Relaxed structures: amorphous Ni32Co28P22B18

A learned potential made each cell by melting and quenching, and DFT then relaxed it at 0 K.

A cell of the glass, with its volume free (18 B, 28 Co, 32 Ni and 22 P atoms), relaxed in r2SCAN:
100
Lattice="10.0397 0 0 0 10.0397 0 0 0 10.0397" pbc="T T T"
B 9.928 0.659 0.075
Ni 1.026 2.337 0.058
B 0.267 4.189 0.228
Co 0.817 6.159 0.215
B 6.935 0.077 0.304
Co 4.972 0.312 0.319
Co 5.132 4.726 0.269
B 7.109 4.712 0.733
B 8.899 5.19 0.665
Co 8.549 7.243 0.724
P 3.178 6.573 0.764
Ni 0.381 8.87 0.806
P 2.843 1.101 1.104
Co 8.332 1.178 1.103
B 6.299 1.527 1.19
Co 6.068 6.766 1.242
Ni 2.865 8.885 1.216
Ni 2.221 4.424 1.293
B 8.404 9.217 1.345
Co 4.584 2.482 1.514
P 5.151 8.644 1.574
Ni 0.61 1.075 2.016
Ni 7.105 3.087 2.088
Co 9.657 3.652 2.076
B 5.961 4.866 2.081
P 10.001 6.001 2.229
Co 7.88 5.542 2.434
Co 1.851 6.977 2.474
Co 4.219 5.822 2.593
Ni 7.313 8.257 2.688
Ni 4.218 0.211 2.848
P 1.273 9.052 2.813
Ni 2.503 2.356 2.859
P 8.75 1.89 3.142
P 4.098 3.748 3.26
B 6.166 6.32 3.278
Ni 9.142 9.683 3.276
B 0.68 2.739 3.506
Ni 5.169 8.014 3.735
Co 5.705 1.928 3.766
Co 0.975 4.836 3.77
P 6.363 9.868 3.909
B 9.016 5.338 3.984
Co 5.982 4.464 4.058
P 3.24 7.084 4.21
Ni 1.385 0.604 4.277
P 3.478 1.328 4.729
Co 7.529 6.642 4.668
Co 3.39 5.035 4.835
Ni 1.201 8.024 4.804
Ni 9.19 3.385 4.875
P 9.037 8.145 4.856
Ni 7.878 1.088 5.017
Co 1.811 2.942 5.134
Ni 3.4 9.187 5.136
P 6.792 3.027 5.485
Co 9.686 6.052 5.637
Co 4.53 2.96 5.742
Co 5.309 6.457 5.713
P 1.545 4.994 5.908
Ni 6.448 8.933 5.876
Ni 9.846 9.826 6.177
P 0.202 1.994 6.307
Ni 2.874 6.923 6.463
Co 2.201 0.996 6.616
P 7.408 5.733 6.552
Ni 6.149 1.335 6.782
P 4.258 4.889 6.83
P 1.874 8.889 6.771
B 9.2 4.793 6.997
B 4.064 1.597 7.091
Ni 8.484 7.849 7.052
P 7.902 0.049 7.225
P 5.073 7.85 7.281
Co 7.617 3.722 7.401
Co 2.563 3.508 7.5
Co 3.906 9.57 7.663
Ni 0.878 5.829 7.784
B 1.278 1.928 8.132
Ni 5.871 5.74 8.123
Ni 5.048 3.204 8.208
Ni 0.141 3.582 8.177
Ni 9.173 1.459 8.312
B 5.071 1.024 8.448
Co 6.287 9.324 8.441
Ni 8.441 5.882 8.65
Ni 1.11 10.038 8.673
Ni 3.258 5.621 8.777
Ni 2.113 7.859 8.775
P 9.954 7.638 8.887
Co 3.165 1.514 8.999
Ni 6.816 1.766 9.18
B 6.633 3.959 9.188
B 1.612 4.503 9.217
Co 8.573 9.341 9.34
P 6.853 7.421 9.363
B 3.039 9.541 9.404
Co 4.53 7.786 9.522
P 3.441 3.525 9.739
Ni 8.421 3.446 9.876

A cell of the glass, with its volume free (18 B, 28 Co, 32 Ni and 22 P atoms), relaxed in r2SCAN:
100
Lattice="10.0443 0 0 0 10.0443 0 0 0 10.0443" pbc="T T T"
Ni 6.728 0.028 0.026
P 9.063 0.518 0.203
B 0.33 4.399 0.246
Ni 6.427 7.588 0.211
Ni 4.841 3.249 0.254
Co 4.782 5.68 0.555
Co 9.946 2.536 0.807
Ni 0.088 8.744 1.031
Ni 1.42 0.698 1.113
Co 2.614 7.745 1.086
P 8.428 7.446 1.344
Ni 2.027 4.542 1.398
Ni 7.721 1.775 1.5
Co 9.477 5.47 1.607
Ni 3.693 1.509 1.674
Ni 6.898 4.404 1.786
Ni 4.915 8.665 1.88
P 5.937 0.551 2.035
B 1.708 2.48 1.96
B 8.693 3.474 1.957
P 2.937 9.584 2.144
P 4.31 4.219 2.214
P 5.765 6.665 2.236
P 1.268 6.417 2.333
Co 9.841 0.886 2.874
Ni 3.46 6.12 2.887
Ni 5.468 2.548 3.009
Ni 7.717 6.346 3.115
Ni 1.333 8.411 3.105
Co 0.384 3.428 3.231
P 7.697 0.327 3.341
B 8.627 4.566 3.324
Co 8.844 8.592 3.28
Co 2.904 3.186 3.448
Co 8.214 2.551 3.841
Co 5.482 5.153 3.927
Ni 3.611 8.4 3.92
Ni 2.202 0.666 3.959
Ni 10.022 5.841 4.083
Ni 5.93 7.587 4.233
B 0.429 9.66 4.303
P 4.027 1.776 4.659
P 6.495 3.421 4.731
P 0.275 1.88 4.82
P 1.723 4.47 4.768
B 4.175 6.57 4.81
Ni 6.22 1.035 4.927
P 8.001 7.462 4.969
B 1.95 8.69 5.01
Co 2.152 6.611 5.147
P 5.111 9.266 5.241
Co 8.848 0.295 5.256
Ni 7.772 5.157 5.252
Co 0.079 8.074 5.396
Co 3.759 4.765 5.664
Co 2.284 2.471 5.935
Ni 9.889 3.934 5.859
B 0.269 6.071 6.144
B 5.809 4.678 6.168
Co 7.69 2.516 6.331
Co 5.118 2.77 6.332
Co 3.503 8.43 6.339
Co 6.923 8.891 6.437
Ni 1.46 9.955 6.426
Co 5.422 6.606 6.513
B 3.282 6.367 6.865
Ni 9.919 1.725 6.993
Co 8.682 6.995 7.003
Co 1.82 4.925 7.128
P 9.326 9.139 7.124
P 6.161 0.97 7.241
B 3.434 3.461 7.207
Ni 1.344 7.459 7.345
B 9.35 5.149 7.428
B 3.16 9.929 7.528
Ni 7.231 5.088 7.648
B 8.638 3.5 7.685
B 4.198 7.431 7.877
P 1.73 1.508 8.138
Co 3.876 1.676 8.06
Ni 4.724 4.678 8.07
P 6.802 7.4 8.075
Co 8.129 0.587 8.158
Co 4.987 9.283 8.234
Ni 0.422 3.456 8.516
Ni 6.742 2.637 8.663
Co 0.515 9.793 8.776
Co 2.913 6.281 8.946
B 8.801 2.257 9.047
Ni 0.198 6.002 9.079
B 1.768 4.667 9.278
Ni 8.543 8.266 9.254
P 1.315 7.92 9.454
P 6.407 4.674 9.641
Ni 3.016 9.913 9.598
Co 8.444 4.14 9.716
B 3.396 4.474 9.687
P 4.889 1.119 9.846
P 4.31 7.827 9.801
Ni 2.35 2.701 9.911

A cell of the glass, with its volume free (18 B, 28 Co, 32 Ni and 22 P atoms), relaxed in r2SCAN:
100
Lattice="10.0636 0 0 0 10.0636 0 0 0 10.0636" pbc="T T T"
Ni 2.235 1.276 0.011
Co 5.816 8.795 0.138
P 5.706 6.576 0.204
Co 7.322 4.997 0.255
Co 3.04 8.748 0.272
P 0.824 9.714 0.649
P 8.029 0.908 0.866
Co 4.914 4.668 1.038
P 0.795 5.944 1.043
P 7.908 8.739 1.079
Co 0.066 1.631 1.345
Co 6.023 1.766 1.263
Ni 3.127 6.401 1.502
B 4.615 7.939 1.538
B 6.676 3.642 1.629
Ni 8.792 6.612 1.644
Ni 9.438 4.141 1.671
P 3.577 2.034 1.799
Co 4.367 10.034 1.79
Ni 1.174 7.915 1.931
B 7.727 5.017 2.234
Ni 6.235 6.27 2.345
Ni 2.047 0.166 2.406
B 3.107 8.445 2.367
Ni 6.203 8.75 2.589
P 0.993 3.064 2.663
B 9.15 2.518 2.99
Ni 5.238 3.189 3.038
Ni 7.827 0.986 3.104
P 4.155 5.147 3.089
Ni 1.411 5.29 3.102
P 5.559 0.821 3.331
Co 8.519 8.477 3.333
Co 7.656 3.562 3.47
Ni 4.34 7.291 3.567
Ni 2.849 3.251 3.723
P 0.107 7.086 3.678
Ni 0.183 1.212 3.993
Co 8.345 5.953 4.018
P 6.75 7.456 4.261
Ni 3.807 9.556 4.254
P 2.258 0.96 4.476
Ni 1.095 8.898 4.487
Ni 10.004 3.818 4.55
Co 5.971 5.31 4.684
Co 6.44 9.625 4.909
P 8.684 9.97 4.902
Co 4.412 1.857 5.019
P 6.286 3.069 5.067
Co 3.4 5.444 5.137
P 2.722 7.607 5.108
B 1.786 4.29 5.249
B 8.151 4.386 5.314
Ni 8.362 2.169 5.449
Ni 0.982 6.091 5.541
Ni 9.155 7.874 5.739
Co 1.616 2.42 5.944
B 3.254 3.464 5.916
B 9.016 5.807 5.943
B 4.544 0.284 6.263
Co 4.293 8.069 6.428
Ni 2.578 9.892 6.408
Ni 6.775 7.706 6.501
Ni 0.127 0.436 6.563
Co 5.019 3.882 6.561
P 5.287 6.08 6.641
Co 6.145 1.586 6.722
B 5.926 9.502 6.815
Ni 7.346 5.381 6.932
Co 9.437 3.969 7.023
Co 7.888 9.88 7.025
Co 3.756 1.95 7.35
P 8.475 1.84 7.621
P 1.282 5.247 7.631
Ni 3.368 5.922 7.629
Co 9.539 6.442 7.784
P 9.476 8.604 7.807
P 1.77 1.315 7.883
B 5.339 2.766 8.211
Co 7.148 3.384 8.211
P 3.106 8.091 8.228
B 6.501 8.979 8.348
Co 4.535 9.756 8.283
Co 2.063 3.395 8.557
B 8.405 4.903 8.625
Ni 1.35 9.337 8.571
Ni 5.374 5.024 8.722
Ni 7.348 7.225 8.966
Ni 9.273 0.392 9.127
Ni 6.629 0.944 9.099
Co 1.779 6.663 9.309
Co 0.195 4.678 9.417
P 3.288 4.941 9.639
Ni 8.824 2.734 9.685
B 8.922 6.162 9.742
Ni 4.199 2.661 9.82
Co 9.633 8.062 9.913
B 0.741 2.838 9.97
B 6.192 3.279 9.95
B 4.745 0.576 10.05

A cell of the glass, with its volume free (18 B, 28 Co, 32 Ni and 22 P atoms), relaxed in r2SCAN:
100
Lattice="10.0671 0 0 0 10.0671 0 0 0 10.0671" pbc="T T T"
P 1.201 2.865 0.095
Co 2.588 4.441 0.121
Co 7.287 0.615 0.156
B 9.781 4.735 0.247
Ni 1.159 0.587 0.393
Ni 6.782 3.247 0.601
Co 4.647 5.773 0.557
P 7.886 8.494 0.6
P 5.304 1.745 0.724
Ni 3.131 1.89 0.743
P 6.99 5.447 0.808
Co 8.962 6.481 0.965
B 0.927 7.049 1.084
Ni 6.14 7.496 1.457
Ni 9.189 0.02 1.661
B 3.142 5.293 1.807
P 8.236 1.997 1.918
Ni 8.587 4.213 1.926
Co 0.883 5.14 1.876
B 2.366 3.692 2.012
Ni 4.39 3.596 2.111
Ni 0.407 2.473 2.167
Ni 3.471 7.266 2.193
P 2.337 0.467 2.287
Ni 1.229 8.586 2.275
Ni 4.609 0.971 2.601
B 0.017 6.899 2.635
Co 6.977 0.176 2.69
B 4.749 5.628 2.676
Ni 8.25 7.856 2.892
P 5.168 8.876 2.86
Co 6.84 5.723 3.027
Ni 6.694 2.78 3.176
Co 2.661 2.33 3.45
Ni 0.704 0.602 3.688
P 1.025 3.877 3.742
Co 2.772 5.353 3.774
B 2.144 7.427 3.84
Co 3.192 9.138 3.776
P 8.832 9.722 3.803
B 4.684 2.609 3.966
Ni 9.423 5.509 3.976
B 6.013 1.166 4.166
Co 5.2 4.463 4.268
Co 4.963 6.98 4.255
Ni 9.233 2.881 4.452
Co 0.179 7.897 4.454
P 7.424 4.335 4.641
P 7.076 7.273 4.727
B 2.285 0.836 4.829
B 1.274 6.239 4.84
Co 6.066 9.263 4.836
Co 4.217 1.001 5.122
Co 6.26 2.564 5.626
Ni 3.394 3.389 5.639
Co 9.384 0.373 5.744
Co 0.836 4.435 5.842
Co 2.998 7.102 5.837
P 4.18 8.848 5.788
Co 1.679 9.273 5.757
P 4.244 5.412 5.934
P 7.29 0.709 5.961
Co 6.336 5.625 6.153
Ni 8.522 6.63 6.285
P 0.162 2.284 6.479
Ni 8.481 3.997 6.58
Co 0.825 6.787 6.709
P 9.724 8.516 6.653
Co 2.354 1.361 6.778
P 4.569 2.084 6.961
B 1.884 3.238 7.025
Ni 7.599 8.854 6.984
Ni 5.38 0.015 7.149
B 9.824 5.382 7.266
Ni 2.668 5.067 7.501
Co 8.485 1.626 7.763
Ni 3.199 8.893 7.782
P 6.903 6.828 7.872
B 2.423 7.046 7.926
Ni 0.698 9.993 7.968
Co 4.592 6.615 8.072
B 6.933 0.183 8.338
Ni 0.412 3.833 8.316
B 1.071 8.078 8.278
Ni 3.312 2.905 8.462
Ni 6.001 2.038 8.576
P 7.717 3.426 8.588
Ni 6.14 4.868 8.848
Ni 8.542 5.496 8.754
P 2.649 0.719 8.862
B 4.142 4.737 8.94
Co 6.361 8.522 9.095
B 3.018 6.143 9.324
Co 0.875 6.17 9.279
P 9.296 0.492 9.42
Ni 4.617 0.106 9.535
Ni 10.012 8.47 9.939
P 4.503 7.921 10.025
Ni 2.341 8.004 10
Co 9.143 2.622 10.062

A cell of the glass, with its volume free (18 B, 28 Co, 32 Ni and 22 P atoms), relaxed in r2SCAN:
100
Lattice="10.0315 0 0 0 10.0315 0 0 0 10.0315" pbc="T T T"
Ni 3.901 8.67 0.046
Co 3.591 2.873 0.17
Co 1.744 6.824 0.352
P 4.394 0.787 0.554
Ni 9.447 2.841 0.578
B 1.355 2.261 0.669
Ni 6.901 1.679 0.911
Ni 6.006 7.487 0.936
Ni 1.406 4.237 1.116
Co 5.61 4.605 1.079
P 3.435 5.313 1.12
Co 8.063 5.643 1.118
P 2.058 8.938 1.096
P 7.134 9.413 1.193
B 9.123 9.135 1.312
B 4.816 2.454 1.712
P 7.744 3.621 1.743
Ni 0.437 0.635 1.863
P 0.065 5.952 2.062
Ni 2.629 1.989 2.216
B 0.628 2.707 2.279
Co 0.633 8.037 2.409
P 4.197 8.494 2.381
B 6.759 6.262 2.479
Ni 8.304 7.657 2.607
Co 4.734 0.743 2.848
Co 2.133 5.722 2.834
Ni 4.781 6.305 2.76
Co 8.236 0.117 2.912
Ni 3.949 3.952 2.883
Co 6.215 2.838 3.057
B 1.855 3.763 3.13
Ni 6.176 8.624 3.096
Ni 2.449 9.653 3.122
Co 8.898 2.463 3.181
B 8.43 5.677 3.264
B 5.787 4.739 3.535
B 9.851 0.699 3.876
B 9.45 8.884 3.914
Co 0.135 4.617 4.076
Co 1.169 2.166 4.222
Co 3.341 7.455 4.247
P 6.48 0.418 4.29
P 3.186 1.418 4.338
P 1.348 8.243 4.428
Ni 7.63 4.208 4.458
Ni 6.726 6.451 4.47
Co 9.456 6.929 4.726
B 6.878 2.324 4.915
P 2.342 5.374 4.941
B 5.557 3.492 4.959
Ni 7.787 8.717 5.078
Co 8.415 1.155 5.249
B 9.271 3.042 5.209
Co 4.995 1.507 5.428
Co 3.44 3.516 5.389
Ni 5.312 9.028 5.498
Ni 2.863 9.6 5.48
P 4.901 6.941 5.63
Co 0.384 9.793 5.612
B 0.487 5.637 5.891
B 0.311 1.739 5.982
Co 1.695 7.114 6.195
Ni 1.066 3.617 6.267
P 8.018 6.697 6.339
B 5.036 4.187 6.493
Ni 8.885 4.62 6.465
Ni 6.706 3.104 6.752
Co 2.261 1.487 6.868
Ni 3.586 5.576 6.853
P 8.493 9.777 6.873
Co 6.139 5.865 7.049
P 4.161 0.043 7.135
Ni 9.607 7.941 7.41
Co 9.108 2.188 7.471
Co 4.344 7.986 7.526
Ni 6.931 8.313 7.46
P 3.093 3.335 7.654
Ni 2.05 9.164 7.797
Co 0.742 5.62 7.924
Ni 4.767 1.822 8.108
P 2.499 7.033 8.288
P 0.649 0.754 8.355
Co 8.301 5.916 8.428
Ni 5.068 4.179 8.535
P 6.969 1.749 8.558
P 9.438 4.028 8.597
Co 1.194 2.844 8.82
Ni 8.505 0.274 8.941
B 5.654 7.975 8.985
Ni 2.644 4.87 9.097
P 6.458 5.833 9.392
P 9.858 6.92 9.417
Co 6.003 9.902 9.425
Ni 7.407 3.724 9.468
Ni 4.389 6.398 9.463
Ni 8.058 8.058 9.789
Ni 0.38 9.014 9.781
Co 2.259 0.711 9.925
B 5.545 2.838 9.946

A cell of the glass, with its volume free (18 B, 28 Co, 32 Ni and 22 P atoms), relaxed in r2SCAN:
100
Lattice="10.0543 0 0 0 10.0543 0 0 0 10.0543" pbc="T T T"
B 8.092 4.056 0.14
B 4.873 4.459 0.186
Co 5.419 0.309 0.439
B 7.44 9.718 0.45
B 8.765 0.899 0.469
Ni 2.647 1.255 0.473
B 8.006 7.215 0.474
Co 9.461 9.057 0.502
Co 6.141 7.963 0.653
Ni 3.441 8.913 0.701
B 1.427 9.632 0.723
B 5.836 2.179 0.838
Co 1.185 5.635 1.03
B 9.735 7.082 1.092
P 9.991 3.877 1.169
Co 8.619 5.498 1.435
Ni 0.352 1.328 1.556
Ni 6.947 3.487 1.74
Ni 4.258 2.801 1.775
P 4.573 7.215 1.823
B 0.856 8.23 1.78
Co 1.839 3.387 1.956
Ni 3.798 5.15 1.955
B 6.524 9.387 1.972
P 3.918 0.569 2.134
Ni 8.269 0.241 2.369
Co 8.003 7.819 2.372
Ni 6.266 5.832 2.5
Ni 2.504 7.271 2.477
Co 1.858 9.741 2.672
Ni 5.868 1.224 2.785
B 9.783 8.979 2.977
P 8.462 2.319 3.052
Ni 0.108 6.761 3.16
P 5.21 3.997 3.35
Co 9.736 4.165 3.33
P 1.834 5.217 3.287
B 8.18 5.633 3.263
P 1.909 1.826 3.43
Ni 6.465 9.137 3.896
Ni 9.993 0.663 4.108
Ni 7.288 3.895 4.099
Co 4.746 7.087 4.075
P 3.066 8.561 4.136
P 6.981 7.117 4.289
Co 3.494 0.599 4.357
Ni 3.549 4.643 4.588
Ni 7.554 1.229 4.657
Co 8.858 8.447 4.66
P 0.493 2.808 4.88
Co 2.341 6.746 4.971
Co 8.601 5.824 5.129
P 5.543 0.552 5.164
Ni 5.358 2.785 5.315
P 0.333 7.163 5.448
Ni 2.571 2.681 5.648
Co 0.881 4.864 5.582
P 8.847 0.105 6.002
Ni 4.322 8.786 5.985
Co 8.857 3.429 6.068
P 4.153 6.452 6.173
P 2.303 0.429 6.275
P 6.859 4.364 6.256
Co 6.27 6.507 6.287
Ni 6.899 9.212 6.441
Co 0.567 9.014 6.511
Co 0.387 1.465 6.55
Ni 7.404 1.653 7.043
Ni 8.71 7.276 6.982
P 4.136 3.13 7.141
Ni 2.9 4.96 7.074
Ni 4.872 0.971 7.225
P 9.309 5.179 7.268
Ni 2.884 7.501 7.696
B 3.312 9.541 7.681
B 9.151 2.449 7.772
Ni 5.357 4.736 8.046
Co 2.63 1.824 8.094
Ni 0.899 3.914 8.091
Co 7.818 3.862 8.264
P 6.59 0.185 8.44
P 6.064 6.916 8.434
P 9.866 8.367 8.443
Ni 9.112 0.443 8.48
B 0.694 1.777 8.487
Co 4.977 8.823 8.536
Ni 1.551 9.811 8.751
Co 7.635 8.398 8.861
P 2.022 5.827 8.952
B 3.806 0.44 9.101
Ni 9.356 6.253 9.217
Co 4.725 2.511 9.262
Co 7.219 1.803 9.654
Co 9.455 2.568 9.721
B 6.356 3.626 9.689
B 1.426 2.689 9.833
Co 2.907 4.059 9.792
Ni 4.213 6.357 9.751
Ni 1.351 7.696 9.864
Co 6.683 5.554 9.999
